Relaxed structures from a DFT study of these cases:
- a regular Si-Si bond with added F near the interface of SiO2 on Si(001) (model 3)
- a regular Si-Si bond near the interface of SiO2 on Si(001) (model 3)

They can include metastable forms and reference structures, such as a clean host or a free molecule. Learned potentials proposed many of the starting structures, and made any amorphous part.

A periodic cell (FH6O69Si133, charge +1), relaxed in HSE06:
209
Lattice="10.8886 0 0 0 10.8886 0 0.5359 0.1607 30.0152" pbc="T T T"
O 2.802 8.199 0.176
O 8.294 2.723 0.279
Si 4.368 4.108 0.644
Si 1.653 7.108 0.628
Si 3.917 9.322 0.644
Si 1.261 1.274 0.711
Si 7.229 1.575 0.79
Si 7.435 7.384 0.793
Si 9.128 9.095 0.757
Si 9.409 3.781 0.874
Si 2.806 5.422 1.864
Si 2.803 0.036 1.976
Si 8.295 5.527 1.99
Si 0.073 8.208 1.979
Si 5.56 8.219 1.955
Si 5.64 2.768 2.06
Si 8.284 10.85 2.095
Si 10.921 2.614 2.182
Si 4.197 1.39 3.33
Si 1.468 4.096 3.321
Si 4.2 6.776 3.266
Si 1.429 9.576 3.348
Si 6.945 4.172 3.396
Si 9.692 6.799 3.382
Si 6.821 9.58 3.406
Si 9.609 1.27 3.517
Si 2.827 8.165 4.626
Si 8.265 2.748 4.74
Si 2.833 2.751 4.685
Si 0.141 5.442 4.73
Si 5.531 5.482 4.715
Si 8.257 8.182 4.679
Si 5.508 0.054 4.757
Si 0.12 10.855 4.811
Si 1.494 6.83 6.05
Si 4.145 9.532 6.043
Si 1.475 1.392 6.072
Si 6.889 1.411 6.092
Si 4.183 4.111 6.061
Si 9.65 4.088 6.076
Si 6.903 6.839 6.059
Si 9.602 9.508 6.096
Si 10.998 2.732 7.436
Si 5.537 2.768 7.431
Si 2.836 5.476 7.422
Si 8.267 5.458 7.395
Si 5.532 8.202 7.403
Si 10.992 8.161 7.412
Si 2.809 10.901 7.413
Si 8.259 10.918 7.425
Si 4.166 1.395 8.745
Si 9.623 1.38 8.796
Si 1.474 4.101 8.766
Si 6.915 4.119 8.781
Si 4.192 6.844 8.785
Si 9.631 6.801 8.752
Si 1.438 9.548 8.768
Si 6.876 9.57 8.766
Si 5.51 0.062 10.103
Si 2.836 2.747 10.122
Si 8.263 2.754 10.149
Si 10.988 5.442 10.101
Si 5.562 5.483 10.133
Si 2.812 8.212 10.127
Si 8.254 8.177 10.065
Si 10.986 10.905 10.144
Si 1.456 6.803 11.442
Si 9.581 9.519 11.437
Si 1.488 1.382 11.479
Si 6.833 1.42 11.481
Si 4.203 4.115 11.477
Si 9.659 4.102 11.496
Si 6.931 6.849 11.476
Si 4.147 9.624 11.474
Si 8.183 10.884 12.743
Si 11.035 2.732 12.828
Si 2.829 5.46 12.806
Si 8.299 5.481 12.834
Si 10.937 8.127 12.757
Si 5.543 8.257 12.751
Si 2.817 0.072 12.912
Si 5.517 2.789 12.909
Si 9.567 1.331 14.019
Si 4.17 6.94 14.073
Si 1.377 9.48 14.079
Si 1.531 4.085 14.2
Si 6.958 4.155 14.216
Si 9.665 6.798 14.226
Si 6.806 9.604 14.191
Si 4.165 1.462 14.34
Si 5.659 5.721 15.43
Si 2.766 8.216 15.448
Si 10.844 10.792 15.365
Si 8.357 2.71 15.458
Si 8.325 8.289 15.478
Si 11.078 5.433 15.553
Si 5.548 0.099 15.658
Si 3.019 3.018 15.743
O 0.999 0.95 16.067
Si 6.54 7.486 16.617
Si 10.061 3.696 16.731
Si 4.204 4.68 16.847
Si 1.772 6.612 16.844
Si 3.876 9.758 16.791
Si 7.258 1.237 16.906
Si 9.368 9.807 16.901
Si 0.777 2.06 17.226
O 2.293 2.654 17.22
O 3.006 5.672 17.375
O 8.308 10.957 17.407
H 2.935 10.69 17.463
H 9.577 4.091 18.064
O 5.082 4.158 18.112
O 1.068 7.283 18.145
O 6.821 2.166 18.179
O 9.905 8.957 18.191
Si 5.22 8.663 18.28
O 11.178 1.259 18.542
Si 6.335 3.529 18.906
O 7.545 4.634 19.019
Si 10.645 7.726 18.958
O 9.671 6.415 19.08
F 7.308 7.162 19.125
O 5.951 9.873 19.106
O 4.68 7.595 19.385
Si 8.23 5.96 19.643
Si 10.951 1.311 20.143
O 5.839 3.156 20.377
O 11.112 8.244 20.407
O 9.373 1.27 20.533
O 0.714 2.692 20.621
Si 5.701 10.413 20.627
O 4.69 0.779 20.686
O 0.74 10.863 20.775
O 3.285 2.945 21.022
Si 4.684 7.647 21.02
Si 4.74 2.313 21.216
O 8.227 5.961 21.238
O 7.094 10.928 21.21
O 1.695 5.007 21.4
O 5.072 9.164 21.45
Si 10.971 9.516 21.399
O 3.193 7.259 21.484
Si 8.615 0.307 21.605
Si 1.823 3.386 21.56
O 9.387 9.776 21.612
O 5.752 6.622 21.662
Si 2.431 6.11 22.325
Si 7.067 6.014 22.382
O 5.234 2.392 22.75
O 0.769 9.199 22.813
O 6.846 4.506 22.884
O 1.512 2.856 23.045
O 8.671 0.98 23.057
O 3.562 5.294 23.144
O 1.412 6.752 23.387
O 7.528 6.961 23.6
Si 6.091 3.354 23.729
H 1.841 3.31 23.826
Si 0.637 8.052 23.946
O 9.986 7.66 24.165
Si 8.075 1.149 24.543
O 7.117 2.446 24.567
Si 3.859 5.07 24.707
O 5.125 4.088 24.787
Si 8.592 7.196 24.804
O 7.239 10.702 24.94
O 2.558 4.3 25.295
O 1.26 8.572 25.323
O 4.126 6.496 25.388
O 9.322 1.417 25.529
O 8.775 5.781 25.574
O 8.059 8.351 25.811
O 5.506 8.753 25.766
H 2.774 10.546 25.796
Si 6.93 9.506 25.993
O 0.731 2.667 26.202
Si 2.112 9.398 26.426
Si 4.567 7.622 26.464
Si 1.992 3.573 26.627
Si 10.133 2.202 26.676
O 9.334 3.572 27.04
O 3.243 8.373 27.014
Si 8.981 5.157 27.052
O 3.155 2.654 27.254
O 5.339 4.154 27.464
O 6.918 10.191 27.461
O 5.391 6.829 27.618
O 1.11 9.941 27.577
O 1.626 4.737 27.669
O 10.195 5.998 27.739
O 5.352 1.449 27.773
O 10.328 1.14 27.886
O 7.618 5.378 27.877
Si 4.566 2.837 28.013
Si 6.038 5.444 28.16
Si 6.132 0.238 28.52
Si 0.581 5.513 28.612
Si 11.014 10.731 28.587
O 9.914 9.701 29.192
O 1.381 6.722 29.317
O 5.082 10.196 29.327
H 7.687 7.308 29.377
O 7.191 0.936 29.509
O 4.346 3.146 29.591
H 2.326 2.352 29.715
O 10.903 4.462 29.684
O 5.778 5.341 29.76
O 0.923 0.318 29.905

A periodic cell (FH6O69Si133, charge +1), relaxed in HSE06:
209
Lattice="10.8886 0 0 0 10.8886 0 0.5359 0.1607 30.0152" pbc="T T T"
O 2.802 8.157 0.177
O 8.312 2.675 0.27
Si 1.648 7.068 0.622
Si 3.914 9.284 0.637
Si 1.264 1.253 0.742
Si 4.377 4.083 0.663
Si 9.12 9.066 0.73
Si 7.235 1.544 0.794
Si 9.431 3.742 0.837
Si 7.437 7.343 0.765
Si 2.799 5.382 1.862
Si 5.56 8.169 1.933
Si 8.303 5.48 1.954
Si 0.061 8.166 1.959
Si 2.802 10.874 1.977
Si 5.649 2.729 2.065
Si 8.28 10.801 2.087
Si 10.926 2.597 2.187
Si 4.204 6.726 3.249
Si 4.203 1.334 3.321
Si 1.473 4.055 3.326
Si 1.427 9.515 3.334
Si 6.966 4.122 3.381
Si 9.69 6.742 3.36
Si 6.819 9.519 3.393
Si 9.616 1.218 3.496
Si 2.821 8.098 4.609
Si 2.829 2.683 4.672
Si 8.264 2.679 4.724
Si 0.13 5.384 4.721
Si 5.53 5.415 4.687
Si 8.242 8.104 4.66
Si 5.502 10.872 4.745
Si 0.114 10.789 4.789
Si 4.186 4.04 6.033
Si 1.49 6.762 6.034
Si 6.889 6.754 6.045
Si 4.139 9.453 6.027
Si 1.472 1.314 6.052
Si 6.889 1.333 6.073
Si 9.647 4.01 6.061
Si 9.595 9.43 6.061
Si 10.987 2.639 7.415
Si 5.529 2.687 7.402
Si 2.83 5.391 7.393
Si 8.246 5.359 7.376
Si 5.509 8.104 7.388
Si 10.972 8.081 7.384
Si 2.795 10.812 7.39
Si 8.25 10.819 7.395
Si 4.162 1.303 8.704
Si 1.471 4.009 8.727
Si 9.609 6.709 8.713
Si 1.417 9.457 8.743
Si 6.873 9.457 8.73
Si 9.619 1.265 8.766
Si 6.905 4.009 8.771
Si 4.166 6.746 8.779
Si 10.963 5.34 10.041
Si 8.239 8.064 10.049
Si 5.499 10.833 10.04
Si 2.823 2.642 10.077
Si 8.242 2.599 10.12
Si 5.549 5.379 10.114
Si 2.751 8.101 10.11
Si 10.97 10.793 10.138
Si 4.189 3.989 11.433
Si 9.651 3.97 11.41
Si 1.371 6.692 11.429
Si 9.573 9.39 11.435
Si 4.118 9.527 11.396
Si 6.839 1.226 11.456
Si 1.483 1.284 11.451
Si 6.916 6.738 11.466
Si 2.785 5.348 12.719
Si 5.487 8.176 12.683
Si 5.511 2.61 12.817
Si 11.029 2.646 12.782
Si 8.298 5.301 12.763
Si 10.84 7.973 12.816
Si 8.145 10.668 12.78
Si 2.831 10.86 12.862
Si 9.515 1.257 13.946
Si 4.141 6.79 13.952
Si 1.431 9.328 14.015
Si 6.922 3.964 14.103
Si 1.516 4.016 14.16
Si 6.773 9.359 14.247
Si 4.208 1.33 14.307
Si 9.521 6.598 14.293
Si 10.85 10.691 15.137
Si 5.789 5.703 15.187
Si 8.348 2.609 15.433
Si 7.505 7.36 15.395
Si 2.826 8.093 15.41
Si 3.073 2.959 15.63
Si 11.072 5.334 15.576
Si 5.588 10.86 15.677
F 9.693 9.56 16.011
O 0.65 0.483 16.403
Si 10.078 3.556 16.706
Si 4.313 4.706 16.726
Si 1.794 6.558 16.832
Si 3.995 9.545 16.806
Si 7.256 1.209 16.952
O 2.282 2.377 16.978
Si 0.753 1.887 17.233
O 3.06 5.614 17.28
H 3.02 10.433 17.496
O 8.363 0.135 17.6
Si 8.879 9.503 17.604
Si 7.377 7.768 17.702
H 9.593 3.932 18.049
O 5.121 4.189 18.027
O 6.83 2.21 18.166
O 1.19 7.26 18.178
O 10.179 9.09 18.449
Si 5.368 8.693 18.456
O 0.446 1.399 18.72
Si 6.375 3.609 18.851
O 7.576 4.721 18.903
O 9.786 6.473 19.117
Si 10.838 7.716 19.093
O 5.763 10.087 19.229
Si 8.18 6.191 19.309
O 4.832 7.636 19.586
Si 10.999 1.353 20.284
O 5.859 3.286 20.329
O 0.428 8.204 20.549
O 9.398 1.241 20.573
Si 5.632 10.548 20.779
O 4.699 0.955 20.885
O 0.674 2.728 20.866
O 7.93 6.395 20.893
O 0.789 10.886 20.876
O 3.292 3.129 20.993
Si 4.756 2.529 21.241
Si 4.648 7.769 21.202
O 7.109 10.911 21.285
O 1.635 5.079 21.533
Si 11.043 9.519 21.474
Si 8.65 0.257 21.633
O 3.141 7.337 21.56
O 4.969 9.312 21.592
O 9.432 9.724 21.571
Si 1.854 3.464 21.672
O 5.648 6.794 21.993
Si 7.121 6.213 22.29
Si 2.423 6.174 22.423
O 7.075 4.659 22.74
O 5.26 2.709 22.758
O 0.784 9.271 22.922
O 8.756 0.891 23.098
O 1.716 2.881 23.159
O 3.57 5.334 23.193
O 1.462 6.821 23.529
O 7.778 7.08 23.476
Si 6.272 3.586 23.66
H 2.153 3.298 23.907
Si 0.73 8.146 24.078
O 7.247 2.569 24.438
O 10.111 7.742 24.398
Si 8.1 1.198 24.535
O 5.405 4.407 24.749
Si 3.974 5.144 24.737
Si 8.652 7.269 24.823
O 7.173 10.819 24.97
O 2.794 4.202 25.342
O 4.054 6.577 25.447
O 1.429 8.716 25.388
O 9.33 1.426 25.548
O 8.721 5.841 25.591
O 8.039 8.431 25.771
O 5.497 8.791 25.764
Si 6.91 9.57 25.979
H 2.917 10.67 25.997
O 0.765 2.682 26.157
Si 4.587 7.668 26.512
Si 2.225 9.501 26.55
Si 2.035 3.56 26.622
Si 10.173 2.225 26.661
O 9.374 3.599 27
Si 8.967 5.17 27.044
O 3.32 8.445 27.148
O 3.102 2.609 27.361
O 5.266 4.149 27.47
O 6.916 10.196 27.471
O 1.608 4.776 27.58
O 5.437 6.83 27.614
O 1.168 9.993 27.668
O 5.348 1.442 27.777
O 10.165 6.012 27.759
O 10.37 1.179 27.888
O 7.599 5.301 27.88
Si 4.544 2.812 28.049
Si 6.022 5.419 28.158
Si 6.121 0.229 28.528
Si 0.574 5.496 28.582
Si 11.008 10.763 28.621
O 9.897 9.71 29.171
O 1.382 6.683 29.31
O 5.072 10.181 29.328
H 7.684 7.265 29.35
O 7.181 0.918 29.516
O 4.367 3.101 29.631
O 10.925 4.402 29.633
H 2.341 2.292 29.722
O 5.764 5.318 29.76
O 0.843 0.331 29.987

A periodic cell (FH6O69Si133, net moment 1 μB), relaxed in HSE06:
209
Lattice="10.8886 0 0 0 10.8886 0 0.5359 0.1607 30.0152" pbc="T T T"
O 2.801 8.202 0.174
O 8.287 2.727 0.275
Si 4.367 4.097 0.64
Si 1.656 7.108 0.63
Si 3.916 9.325 0.645
Si 1.258 1.271 0.706
Si 7.227 1.573 0.787
Si 7.431 7.384 0.793
Si 9.13 9.088 0.757
Si 9.399 3.781 0.885
Si 2.807 5.419 1.858
Si 2.8 0.039 1.975
Si 8.285 5.528 1.995
Si 0.072 8.205 1.98
Si 5.556 8.221 1.954
Si 5.635 2.761 2.059
Si 8.285 10.849 2.087
Si 10.916 2.609 2.18
Si 4.19 1.392 3.332
Si 1.461 4.098 3.313
Si 4.194 6.778 3.262
Si 1.423 9.579 3.346
Si 6.933 4.174 3.395
Si 9.685 6.802 3.382
Si 6.817 9.587 3.401
Si 9.602 1.271 3.516
Si 2.821 8.169 4.622
Si 2.825 2.758 4.682
Si 8.258 2.753 4.736
Si 0.136 5.446 4.726
Si 5.521 5.487 4.714
Si 8.251 8.191 4.675
Si 5.504 0.058 4.755
Si 0.113 10.86 4.809
Si 1.486 6.838 6.046
Si 4.139 9.539 6.038
Si 1.465 1.402 6.067
Si 6.881 1.42 6.09
Si 4.17 4.121 6.06
Si 9.641 4.096 6.071
Si 6.891 6.852 6.05
Si 9.593 9.518 6.096
Si 8.25 0.041 7.425
Si 10.988 2.743 7.431
Si 5.528 2.781 7.426
Si 2.826 5.487 7.423
Si 8.256 5.474 7.381
Si 5.523 8.212 7.402
Si 10.983 8.171 7.408
Si 2.801 10.912 7.402
Si 4.155 1.405 8.735
Si 9.615 6.815 8.743
Si 9.612 1.398 8.794
Si 1.46 4.114 8.764
Si 6.903 4.144 8.767
Si 4.181 6.858 8.785
Si 1.431 9.563 8.759
Si 6.865 9.582 8.764
Si 5.497 0.077 10.096
Si 2.827 2.758 10.112
Si 8.249 2.787 10.133
Si 5.553 5.5 10.132
Si 10.968 5.459 10.093
Si 2.801 8.23 10.123
Si 8.245 8.191 10.063
Si 10.98 10.919 10.134
Si 1.431 6.823 11.427
Si 9.575 9.542 11.427
Si 1.479 1.398 11.473
Si 6.819 1.459 11.453
Si 4.187 4.128 11.469
Si 9.638 4.128 11.496
Si 6.916 6.872 11.48
Si 4.138 9.64 11.473
Si 8.163 10.922 12.698
Si 11.022 2.751 12.814
Si 2.809 5.486 12.78
Si 8.283 5.508 12.846
Si 10.924 8.148 12.756
Si 5.532 8.285 12.758
Si 2.808 0.088 12.911
Si 5.502 2.803 12.902
Si 9.555 1.342 13.99
Si 4.164 6.928 14.053
Si 1.376 9.492 14.081
Si 1.515 4.109 14.182
Si 6.921 4.18 14.216
Si 9.634 6.852 14.24
Si 6.835 9.652 14.154
Si 4.157 1.47 14.345
Si 8.346 2.729 15.42
Si 5.637 5.756 15.423
Si 2.778 8.219 15.435
Si 10.82 10.797 15.352
Si 11.054 5.455 15.532
Si 8.243 8.324 15.462
Si 5.558 0.106 15.652
Si 2.998 3.034 15.732
O 0.966 0.967 16.054
Si 10.03 3.72 16.713
Si 4.19 4.695 16.82
Si 1.757 6.624 16.822
Si 6.726 7.255 16.789
Si 3.969 9.675 16.804
Si 7.262 1.279 16.895
Si 9.33 9.81 16.873
Si 0.747 2.078 17.209
O 2.262 2.669 17.204
O 8.314 0.112 17.401
O 2.982 5.677 17.358
H 3.032 10.588 17.517
H 9.506 4.126 18.03
O 5.036 4.159 18.109
O 1.032 7.279 18.124
O 6.87 2.257 18.157
O 9.885 8.975 18.176
Si 5.349 8.533 18.258
O 11.167 1.275 18.535
Si 6.32 3.594 18.896
Si 10.618 7.742 18.938
O 7.452 4.777 19.052
O 9.642 6.439 19.116
O 5.99 9.815 19.086
O 4.729 7.532 19.402
F 7.393 7.379 19.599
Si 8.217 6.025 19.751
Si 10.956 1.319 20.132
O 5.84 3.16 20.365
O 11.114 8.263 20.384
O 9.383 1.281 20.542
O 4.722 0.748 20.643
O 0.725 2.696 20.617
Si 5.732 10.373 20.588
O 0.75 10.876 20.772
O 3.298 2.898 21.036
Si 4.74 7.613 21.024
Si 4.764 2.276 21.188
O 7.109 10.92 21.19
O 8.287 5.812 21.343
O 1.736 4.997 21.386
O 5.123 9.135 21.447
Si 10.983 9.524 21.384
O 3.241 7.249 21.504
Si 8.62 0.311 21.599
Si 1.842 3.374 21.552
O 9.405 9.788 21.631
O 5.782 6.578 21.71
Si 2.461 6.101 22.315
Si 7.09 5.959 22.434
O 5.262 2.332 22.728
O 0.785 9.19 22.796
O 1.511 2.864 23.043
O 6.822 4.476 22.987
O 8.654 0.989 23.055
O 3.571 5.27 23.153
O 1.427 6.739 23.371
O 7.544 6.938 23.635
H 1.814 3.341 23.82
Si 6.059 3.287 23.757
Si 0.657 8.043 23.926
O 10.008 7.654 24.178
Si 8.074 1.121 24.546
O 7.077 2.386 24.616
Si 3.847 5.033 24.713
O 5.046 3.972 24.807
Si 8.62 7.176 24.819
O 7.276 10.65 24.941
O 2.511 4.328 25.306
O 1.29 8.566 25.301
O 4.171 6.447 25.399
O 9.325 1.407 25.526
O 8.814 5.754 25.578
O 8.085 8.315 25.848
O 5.529 8.722 25.77
H 2.805 10.53 25.814
Si 6.954 9.471 26.003
O 0.736 2.647 26.213
Si 2.132 9.376 26.419
Si 4.589 7.591 26.463
Si 1.99 3.564 26.633
Si 10.137 2.181 26.678
O 3.258 8.339 27.001
O 9.345 3.551 27.058
Si 9.002 5.139 27.058
O 3.175 2.654 27.228
O 5.37 4.142 27.463
O 6.924 10.174 27.465
O 5.407 6.817 27.634
O 1.123 9.913 27.57
O 1.636 4.703 27.705
O 10.214 5.984 27.742
O 5.359 1.438 27.764
O 10.332 1.11 27.879
O 7.639 5.372 27.882
Si 4.58 2.831 28
Si 6.06 5.432 28.167
Si 6.137 0.229 28.516
Si 0.591 5.504 28.628
Si 11.027 10.706 28.58
O 9.926 9.68 29.187
O 1.391 6.721 29.314
O 5.081 10.195 29.324
H 7.684 7.312 29.375
O 7.194 0.933 29.502
O 4.346 3.143 29.576
H 2.319 2.351 29.708
O 10.901 4.47 29.706
O 5.796 5.323 29.765
O 0.938 0.304 29.893

A periodic cell (FH6O69Si133, charge -1), relaxed in HSE06:
209
Lattice="10.8886 0 0 0 10.8886 0 0.5359 0.1607 30.0152" pbc="T T T"
O 2.803 8.205 0.171
O 8.288 2.728 0.272
Si 4.372 4.094 0.634
Si 1.66 7.108 0.63
Si 3.92 9.326 0.644
Si 1.26 1.274 0.702
Si 7.229 1.572 0.785
Si 7.434 7.387 0.795
Si 9.136 9.09 0.758
Si 9.397 3.782 0.89
Si 2.812 5.418 1.855
Si 2.801 0.042 1.973
Si 8.285 5.531 1.999
Si 0.076 8.206 1.981
Si 5.558 8.224 1.956
Si 5.637 2.761 2.058
Si 8.287 10.851 2.087
Si 10.915 2.607 2.18
Si 4.189 1.397 3.333
Si 1.461 4.101 3.312
Si 4.194 6.782 3.263
Si 1.424 9.584 3.348
Si 6.93 4.177 3.397
Si 9.685 6.807 3.386
Si 6.818 9.593 3.402
Si 9.6 1.274 3.519
Si 2.822 8.174 4.626
Si 2.825 2.764 4.684
Si 8.257 2.759 4.741
Si 0.137 5.451 4.727
Si 5.521 5.493 4.718
Si 8.251 8.198 4.678
Si 5.504 0.065 4.757
Si 0.113 10.865 4.812
Si 4.139 9.546 6.042
Si 1.463 1.41 6.07
Si 6.878 1.427 6.096
Si 4.168 4.129 6.064
Si 9.64 4.105 6.074
Si 1.484 6.845 6.051
Si 6.89 6.861 6.054
Si 9.591 9.527 6.101
Si 8.249 0.05 7.431
Si 5.527 2.791 7.432
Si 10.987 2.753 7.436
Si 2.825 5.496 7.43
Si 8.256 5.485 7.385
Si 5.523 8.221 7.408
Si 10.982 8.179 7.413
Si 2.801 10.922 7.405
Si 4.153 1.416 8.741
Si 9.609 1.411 8.8
Si 1.456 4.126 8.773
Si 6.9 4.158 8.771
Si 9.613 6.826 8.751
Si 4.179 6.869 8.793
Si 1.429 9.575 8.762
Si 6.863 9.593 8.773
Si 5.495 0.092 10.105
Si 2.825 2.771 10.12
Si 8.246 2.804 10.139
Si 5.553 5.513 10.142
Si 10.965 5.472 10.104
Si 2.797 8.243 10.128
Si 8.242 8.202 10.074
Si 10.979 10.932 10.139
Si 1.431 6.837 11.437
Si 9.574 9.557 11.434
Si 1.475 1.412 11.482
Si 6.818 1.479 11.459
Si 4.185 4.14 11.479
Si 9.63 4.147 11.509
Si 6.912 6.885 11.495
Si 4.134 9.653 11.478
Si 8.157 10.937 12.7
Si 11.017 2.767 12.823
Si 2.819 5.51 12.79
Si 10.918 8.158 12.766
Si 5.523 8.303 12.767
Si 2.805 0.102 12.918
Si 5.505 2.825 12.917
Si 8.277 5.524 12.87
Si 9.546 1.358 13.998
Si 4.185 6.93 14.078
Si 1.374 9.505 14.087
Si 1.51 4.135 14.183
Si 6.891 4.222 14.25
Si 6.838 9.666 14.156
Si 9.607 6.898 14.262
Si 4.155 1.487 14.353
Si 8.329 2.752 15.422
Si 2.786 8.235 15.435
Si 10.804 10.798 15.356
Si 11.038 5.481 15.529
Si 5.696 5.853 15.488
Si 8.156 8.305 15.498
Si 5.551 0.11 15.652
Si 3.006 3.069 15.728
O 0.957 0.965 16.056
Si 10.02 3.739 16.708
Si 4.216 4.734 16.807
Si 1.757 6.636 16.814
Si 4.029 9.621 16.828
Si 7.256 1.286 16.895
Si 9.299 9.794 16.853
Si 7.006 7.021 17.013
Si 0.743 2.094 17.194
O 2.258 2.686 17.188
O 2.976 5.683 17.35
O 8.32 0.129 17.394
H 3.1 10.52 17.574
H 9.504 4.134 18.032
O 5.033 4.164 18.106
O 1.027 7.285 18.118
O 6.859 2.253 18.165
Si 5.48 8.439 18.201
O 9.876 8.977 18.165
O 11.175 1.301 18.533
Si 6.301 3.586 18.91
Si 10.608 7.745 18.928
O 6.018 9.776 19.063
O 7.439 4.732 19.158
O 9.657 6.438 19.156
O 4.787 7.483 19.372
Si 8.2 6.047 19.74
F 7.448 7.46 19.802
Si 10.933 1.328 20.121
O 5.774 3.121 20.358
O 11.124 8.283 20.369
O 9.357 1.268 20.517
O 4.704 0.691 20.637
O 0.673 2.704 20.643
Si 5.734 10.327 20.553
O 0.736 10.895 20.775
Si 4.772 7.569 20.983
O 3.251 2.818 21.072
Si 4.732 2.217 21.185
O 7.091 10.905 21.189
O 8.307 5.772 21.346
O 1.746 4.978 21.371
O 5.143 9.089 21.427
Si 10.977 9.533 21.37
O 3.261 7.22 21.462
Si 8.603 0.301 21.579
Si 1.812 3.358 21.564
O 9.4 9.787 21.632
O 5.776 6.525 21.719
Si 2.473 6.092 22.283
Si 7.104 5.918 22.415
O 5.247 2.29 22.726
O 0.778 9.197 22.789
O 8.644 0.989 23.037
O 6.823 4.44 22.988
O 1.46 2.891 23.068
O 3.565 5.258 23.145
O 1.44 6.742 23.338
O 7.543 6.899 23.633
Si 6.046 3.256 23.741
H 1.783 3.377 23.83
Si 0.659 8.035 23.899
O 10.015 7.636 24.168
Si 8.074 1.113 24.529
O 7.058 2.359 24.62
Si 3.851 5.022 24.699
O 5.031 3.943 24.796
Si 8.624 7.153 24.801
O 7.299 10.633 24.94
O 2.51 4.342 25.316
O 1.292 8.549 25.284
O 4.192 6.434 25.387
O 9.33 1.412 25.506
O 8.83 5.738 25.574
O 8.089 8.29 25.839
O 5.536 8.717 25.77
H 2.805 10.514 25.803
Si 6.968 9.455 25.997
O 0.743 2.645 26.215
Si 2.132 9.357 26.402
Si 4.597 7.579 26.45
Si 1.998 3.563 26.633
Si 10.141 2.175 26.664
O 3.26 8.322 26.986
O 9.351 3.541 27.061
Si 9.012 5.13 27.054
O 3.187 2.65 27.22
O 5.387 4.133 27.456
O 6.934 10.161 27.462
O 5.413 6.809 27.628
O 1.125 9.895 27.557
O 1.645 4.688 27.722
O 10.225 5.974 27.739
O 5.367 1.429 27.757
O 10.334 1.094 27.86
O 7.65 5.37 27.88
Si 4.592 2.824 27.991
Si 6.07 5.427 28.16
Si 6.147 0.22 28.509
Si 0.598 5.499 28.632
Si 11.036 10.697 28.567
O 9.935 9.678 29.187
O 1.396 6.721 29.313
O 5.089 10.192 29.321
H 7.686 7.314 29.377
O 7.201 0.931 29.496
O 4.357 3.139 29.567
H 2.324 2.364 29.715
O 10.902 4.475 29.715
O 5.802 5.319 29.758
O 0.955 0.308 29.87
